Relaxed point defects in KNaGdTaO5 (P4/nmm)

Each is one defect in a periodic cell, named by the atoms that it adds and removes. Nearby atoms may have rearranged, and its site needn't be the most stable one. Unless it was free, the lattice is the bulk crystal's, which may come from another functional.

One interstitial O atom (Gd2K2Na2O11Ta2, net moment 14 μB), relaxed in r2SCAN with the lattice free:
19
Lattice="5.6995 -0.0028 0.003 -0.0028 5.6995 0.003 0.0043 0.0043 8.4029" pbc="T T T"
O 4.544 4.541 0.448
O 2.895 2.893 1.753
Na 1.344 1.341 2.071
Ta 4.313 4.311 2.272
O 5.49 2.936 2.945
O 2.939 5.488 2.945
O 5.595 5.593 3.001
O 2.826 2.823 3.227
Gd 4.312 1.346 4.377
Gd 1.348 4.31 4.377
O 0.1 0.098 5.73
O 2.732 0.095 5.711
O 0.098 2.73 5.711
O 2.757 2.755 5.776
Ta 1.435 1.432 6.306
Na 4.286 4.283 6.528
O 1.388 1.386 8.134
K 4.298 1.485 8.388
K 1.488 4.295 8.388
